Relaxed surfaces of RuP8F24Pt (R3m)

Miller indices refer to the conventional cell with roughly a = 11.6 Å, c = 14.2 Å. A slab's termination, or an adsorbate's site, needn't be the most stable one. Unless it was free, the lattice is the bulk crystal's, which may come from another functional.

A (01-12) slab (48 F, 16 P, 2 Pt and 2 Ru atoms), relaxed in r2SCAN+rVV10 with the first 24 atoms held:
68
Lattice="8.0056 0 0 0 11.6013 0 0 0 25.6647" pbc="T T F"
F 5.65 2.865 11.115
F 5.65 8.736 11.115
F 5.914 5.801 11.342
F 1.415 3.017 11.385
P 7.463 5.801 11.439
F 1.415 8.584 11.385
F 1.583 0 11.843
P 3.151 0 11.912
F 7.608 4.632 12.451
F 7.608 6.969 12.451
F 7.153 1.158 12.713
F 7.153 10.443 12.713
F 3.589 4.624 12.762
F 3.589 6.977 12.762
F 3.277 1.168 12.952
F 3.277 10.433 12.952
P 7.271 0 13.768
P 3.449 5.801 13.771
F 1.898 5.801 13.9
F 5.786 0 14.247
F 5.895 3.032 14.272
F 5.895 8.569 14.272
F 1.962 3.1 14.556
F 1.962 8.501 14.556
F 0.878 5.801 6.467
F 3.256 1.174 7.22
F 2.785 4.633 7.236
F 2.785 6.968 7.236
F 3.256 10.427 7.22
P 1.856 5.801 7.677
P 3.081 0 8.228
F 1.53 0 8.311
F 5.542 2.771 8.769
F 5.542 8.831 8.769
F 1.569 2.62 9.068
F 1.569 8.982 9.068
Ru 0.783 5.801 9.636
F 7.206 1.572 9.909
F 7.206 10.029 9.909
P 5.667 1.799 9.983
P 5.667 9.802 9.983
Pt 4.353 0 10.066
P 1.642 3.832 10.068
F 3.21 3.872 10.127
F 3.21 7.73 10.127
P 1.642 7.769 10.068
Ru 1.011 0 15.164
F 7.598 4.242 15.364
F 7.598 7.36 15.364
P 6.06 4.015 15.473
P 6.06 7.587 15.473
P 2.037 1.945 15.62
Pt 4.747 5.801 15.568
P 2.037 9.656 15.62
F 3.604 1.968 15.754
F 3.604 9.634 15.754
F 6.093 2.958 16.621
F 6.093 8.643 16.621
F 6.288 0 16.824
P 7.832 0 16.934
F 1.718 2.804 16.88
F 1.718 8.798 16.88
F 1.925 5.801 17.226
P 3.473 5.801 17.392
F 7.98 1.166 17.944
F 7.98 10.436 17.944
F 3.591 4.625 18.406
F 3.591 6.976 18.406

A (10-14) slab (96 F, 32 P, 4 Pt and 4 Ru atoms), relaxed in r2SCAN+rVV10 with the first 67 atoms held:
136
Lattice="11.6013 0 0 0 14.0954 0 0 0 29.4048" pbc="T T F"
P 3.998 2.361 11.595
P 7.604 2.361 11.595
F 1.169 5.507 11.62
F 10.433 5.507 11.62
P 3.865 9.511 11.663
P 7.736 9.511 11.663
F 4.624 12.788 11.827
F 6.977 12.788 11.827
F 4.643 5.427 12.139
F 6.959 5.427 12.139
F 0 3.583 12.249
Ru 5.801 8.513 12.206
F 1.168 12.741 12.189
F 10.433 12.741 12.189
F 2.936 3.241 12.314
F 8.666 3.241 12.314
P 5.801 13.488 12.566
Pt 5.801 1.619 12.677
P 5.801 6.325 12.706
F 3.017 10.354 12.664
F 8.584 10.354 12.664
F 0 10.818 12.819
F 1.592 7.796 13.461
F 10.01 7.796 13.461
F 1.942 0.983 13.594
F 9.659 0.983 13.594
F 5.801 12.62 13.858
F 2.768 5.859 14.095
F 8.833 5.859 14.095
F 5.801 5.772 14.164
P 5.801 9.174 14.226
F 3.1 13.172 14.218
F 8.501 13.172 14.218
P 1.803 6.907 14.72
P 9.798 6.907 14.72
F 4.632 10.054 14.745
F 6.969 10.054 14.745
P 5.801 2.302 14.763
P 1.935 14.058 14.789
P 9.666 14.058 14.789
F 1.177 3.239 14.952
F 10.425 3.239 14.952
F 4.632 3.193 15.315
F 6.969 3.193 15.315
F 1.158 9.974 15.264
F 10.443 9.974 15.264
Ru 0 13.06 15.331
F 2.865 7.788 15.44
F 8.736 7.788 15.44
F 5.801 8.13 15.375
P 0 3.939 15.692
F 2.784 0.805 15.789
F 8.817 0.805 15.789
Pt 0 6.166 15.802
P 0 10.872 15.831
F 5.801 1.269 15.944
F 4.209 12.343 16.586
F 7.392 12.343 16.586
F 3.858 5.529 16.719
F 7.743 5.529 16.719
F 0 3.072 16.983
F 3.032 10.406 17.22
F 8.569 10.406 17.22
F 2.7 3.623 17.343
F 8.901 3.623 17.343
F 0 10.318 17.289
P 0 6.849 17.888
F 1.166 1.737 6.617
F 10.435 1.737 6.617
F 1.695 5.375 7.115
F 9.907 5.375 7.115
F 1.562 12.735 7.147
F 10.04 12.735 7.147
P 0 2.037 7.598
F 3.109 3.685 7.857
F 8.493 3.685 7.857
F 2.835 10.913 7.891
F 8.766 10.913 7.891
F 0 0.69 8.394
P 1.89 4.503 8.403
P 9.711 4.503 8.403
P 1.791 11.919 8.454
P 9.81 11.919 8.454
F 1.173 8.218 8.67
F 10.429 8.218 8.67
Ru 0 3.669 9.096
F 2.683 5.564 9.232
F 8.918 5.564 9.232
F 2.763 12.904 9.163
F 8.838 12.904 9.163
P 0 8.918 9.417
Pt 0 11.151 9.545
F 4.226 3.26 10.344
F 7.376 3.26 10.344
F 3.869 10.528 10.464
F 7.732 10.528 10.464
F 0 8.046 10.704
F 3.027 1.331 10.939
F 8.574 1.331 10.939
P 0 4.631 11.106
F 2.713 8.622 11.072
F 8.888 8.622 11.072
P 0 11.846 11.636
P 0 13.729 17.353
P 4.004 11.451 17.846
P 7.597 11.451 17.846
F 1.17 0.511 17.861
F 10.431 0.511 17.861
P 3.863 4.512 17.914
P 7.738 4.512 17.914
F 4.623 7.754 18.234
F 6.978 7.754 18.234
F 1.177 7.734 18.402
F 10.424 7.734 18.402
F 4.637 0.43 18.462
F 6.964 0.43 18.462
Ru 5.801 3.524 18.454
F 0 12.683 18.495
F 2.927 12.317 18.568
F 8.674 12.317 18.568
F 3.009 5.348 18.912
F 8.592 5.348 18.912
P 5.801 8.509 18.921
Pt 5.801 10.725 18.929
P 5.801 1.347 18.99
F 0 5.799 19.04
F 5.801 7.72 20.268
F 5.801 0.839 20.464
P 5.801 4.221 20.462
F 4.63 5.101 20.968
F 6.971 5.101 20.968
P 5.801 11.477 21.022
F 4.622 12.369 21.512
F 6.979 12.369 21.512
F 5.801 3.19 21.621
F 5.801 10.45 22.193

A (11-23) slab (96 F, 32 P, 4 Pt and 4 Ru atoms), relaxed in r2SCAN+rVV10 with the first 91 atoms held:
136
Lattice="8.0056 0 0 0.4005 18.2513 0 0 0 32.8386" pbc="T T F"
P 7.864 3.752 11.592
F 2.363 13.179 11.879
Pt 5.154 16.062 12.04
P 7.671 9.985 12.063
F 6.05 0.856 12.168
F 8.008 5.171 12.204
F 8.001 14.487 12.339
F 1.815 1.082 12.379
F 3.989 5.273 12.498
F 6.187 10.13 12.519
P 6.462 14.313 12.491
F 8.008 2.943 12.908
F 3.989 3.029 13.208
P 2.47 12.384 13.23
F 4.041 12.406 13.276
Ru 1.423 10.406 13.394
F 6.296 7.246 13.458
F 2.363 7.267 13.749
F 2.384 16.595 13.726
P 3.849 4.455 13.814
P 3.952 16.616 13.791
F 2.299 4.494 13.938
F 6.451 13.644 13.896
F 2.216 13.58 14.198
F 7.954 17.961 14.206
P 2.47 8.694 14.397
F 4.041 8.702 14.447
F 4.078 18.043 14.43
F 8.001 6.461 14.877
P 6.462 6.69 14.902
F 7.954 15.753 14.904
F 6.715 10.913 14.997
F 6.296 1.967 15.127
P 0.259 10.942 15.09
F 4.078 15.815 15.135
F 2.363 2.117 15.377
Pt 5.154 5 15.538
P 8.072 17.175 15.561
F 6.451 8.046 15.666
F 0.403 12.361 15.701
F 8.001 3.425 15.837
F 2.216 8.271 15.877
P 6.462 3.252 15.989
F 4.39 12.463 15.996
F 6.587 17.319 16.017
F 0.403 10.133 16.406
P 2.47 1.322 16.728
F 4.39 10.219 16.705
F 4.041 1.345 16.774
Ru 1.823 17.596 16.892
F 6.696 14.436 16.956
F 2.384 5.533 17.224
F 2.763 14.456 17.247
P 3.952 5.554 17.289
P 4.25 11.645 17.312
F 6.451 2.582 17.393
F 2.699 11.684 17.436
F 2.216 2.519 17.696
F 7.954 6.9 17.704
F 4.078 6.982 17.928
P 2.871 15.883 17.895
F 4.441 15.892 17.945
F 7.954 4.691 18.402
F 0.396 13.65 18.375
P 6.863 13.88 18.4
F 7.116 18.103 18.495
F 4.078 4.753 18.633
F 6.696 9.157 18.625
P 0.659 18.132 18.587
F 2.763 9.307 18.875
Pt 5.555 12.19 19.036
P 8.072 6.114 19.059
F 0.403 1.3 19.199
F 6.851 15.235 19.164
F 0.396 10.615 19.335
F 2.616 15.461 19.375
F 4.39 1.401 19.494
F 6.587 6.258 19.515
P 6.863 10.442 19.487
F 0.804 17.323 19.904
P 2.871 8.512 20.226
F 4.79 17.409 20.203
F 4.441 8.534 20.271
Ru 1.823 6.535 20.39
F 6.696 3.374 20.454
F 2.763 3.395 20.744
F 2.785 12.723 20.722
P 4.25 0.584 20.81
P 4.353 12.744 20.787
F 6.851 9.772 20.891
F 2.616 9.708 21.194
F 0.469 5.493 7.504
F 6.855 3.796 7.732
F 3.465 4.133 7.651
P 7.865 4.586 8.612
F 3.975 16.396 9.01
P 2.958 4.181 9.137
F 6.893 5.635 9.222
F 3 5.739 9.279
F 3.957 14.14 9.663
F 4.324 3.868 9.818
Ru 1.117 3.268 9.891
F 6 0.031 9.967
F 1.812 0.207 10.174
P 3.84 15.55 10.311
F 2.295 15.612 10.46
F 7.574 10.769 10.707
P 2.118 1.542 10.919
F 3.666 1.401 10.982
F 7.576 8.566 11.402
P 6.491 17.741 11.428
F 6.295 3.768 11.545
F 8.029 17.501 11.463
F 6.301 13.03 11.625
F 2.695 0.602 20.927
P 2.832 4.813 21.418
F 4.519 14.172 21.391
F 4.397 4.825 21.581
F 0.403 2.52 21.832
P 6.873 2.783 21.886
F 7.108 7.02 21.984
P 0.647 7.091 22.074
F 4.52 11.931 22.105
F 7.071 16.305 22.201
Pt 5.553 1.117 22.523
F 0.768 8.527 22.643
F 6.926 4.128 22.675
F 2.486 4.371 22.871
F 0.773 17.757 22.921
P 7.231 17.618 23.025
F 0.822 6.325 23.409
F 2.74 1.637 24.109
P 4.289 1.692 24.26
F 7.16 16.993 24.449
F 4.407 3.127 24.854
F 4.409 0.893 25.592

A (0001) slab (72 F, 24 P, 3 Pt and 3 Ru atoms), relaxed in r2SCAN+rVV10 with the first 54 atoms held:
102
Lattice="11.6013 0 0 -5.8007 10.047 0 0 0 29.897" pbc="T T F"
F 0 1.349 11.126
F -4.632 9.372 11.126
F 4.632 9.372 11.126
F -1.942 4.239 11.595
F 1.942 4.239 11.595
F -3.1 6.245 11.595
F 3.1 6.245 11.595
F -1.158 9.61 11.595
F 1.158 9.61 11.595
P -1.935 5.581 12.413
P 1.935 5.581 12.413
P 0 8.933 12.413
Ru 0 6.698 12.618
P 5.801 3.349 13.117
F -1.177 2.517 13.588
F 1.177 2.517 13.588
F -2.784 5.091 13.626
F 2.784 5.091 13.626
F -4.209 7.769 13.588
F 4.209 7.769 13.588
F -3.032 9.807 13.588
F 3.032 9.807 13.588
F 0 9.913 13.626
F 4.632 2.674 13.918
F 6.969 2.674 13.918
F 5.801 4.698 13.918
P 0 2.082 14.508
P -3.998 9.006 14.508
P 3.998 9.006 14.508
P 0 6.698 14.744
Pt 0 0 15.306
F 0 3.308 15.466
F -1.169 6.023 15.511
F 1.169 6.023 15.511
F 0 8.047 15.511
F -2.936 8.393 15.466
F 2.936 8.393 15.466
F 3.858 0.89 15.979
F 7.743 0.89 15.979
F 2.7 2.896 15.979
F 8.901 2.896 15.979
F 4.643 6.261 15.979
F 6.959 6.261 15.979
P 3.865 2.232 16.798
P 7.736 2.232 16.798
P 5.801 5.584 16.798
Ru 5.801 3.349 17.003
P 0 0 17.501
F 3.017 1.742 18.011
F 8.584 1.742 18.011
F 5.801 6.564 18.011
F 0 1.349 18.302
F -4.632 9.372 18.302
F 4.632 9.372 18.302
F -1.156 2.888 7.172
F 1.156 2.888 7.172
F -3.877 7.602 7.172
F 3.877 7.602 7.172
F -2.721 9.604 7.172
F 2.721 9.604 7.172
P 0 2.237 8.01
P -3.863 8.929 8.01
P 3.863 8.929 8.01
Ru 0 0 8.237
F 4.209 1.074 9.203
F 7.392 1.074 9.203
F 3.035 3.108 9.203
F 8.567 3.108 9.203
F 0 3.231 9.208
F 4.626 5.865 9.203
F 6.975 5.865 9.203
F -3.003 8.432 9.208
F 3.003 8.432 9.208
P 3.998 2.308 10.127
P 7.603 2.308 10.127
P 5.801 5.43 10.127
P 0 0 10.361
Pt 5.801 3.349 10.922
F 2.936 1.695 11.083
F 8.665 1.695 11.083
F 5.801 6.657 11.083
F -1.63 4.396 18.064
F 1.63 4.396 18.064
F -2.808 6.437 18.064
F 2.808 6.437 18.064
F -1.178 9.26 18.064
F 1.178 9.26 18.064
P -1.806 5.655 18.964
P 1.806 5.655 18.964
P 0 8.784 18.964
P 5.801 3.349 19.129
Pt 0 6.698 19.719
F 4.631 2.674 19.889
F 6.97 2.674 19.889
F 5.801 4.699 19.889
F -2.842 5.057 19.966
F 2.842 5.057 19.966
F 0 9.979 19.966
P 0 6.698 21.943
F -1.177 6.019 22.702
F 1.177 6.019 22.702
F 0 8.057 22.702
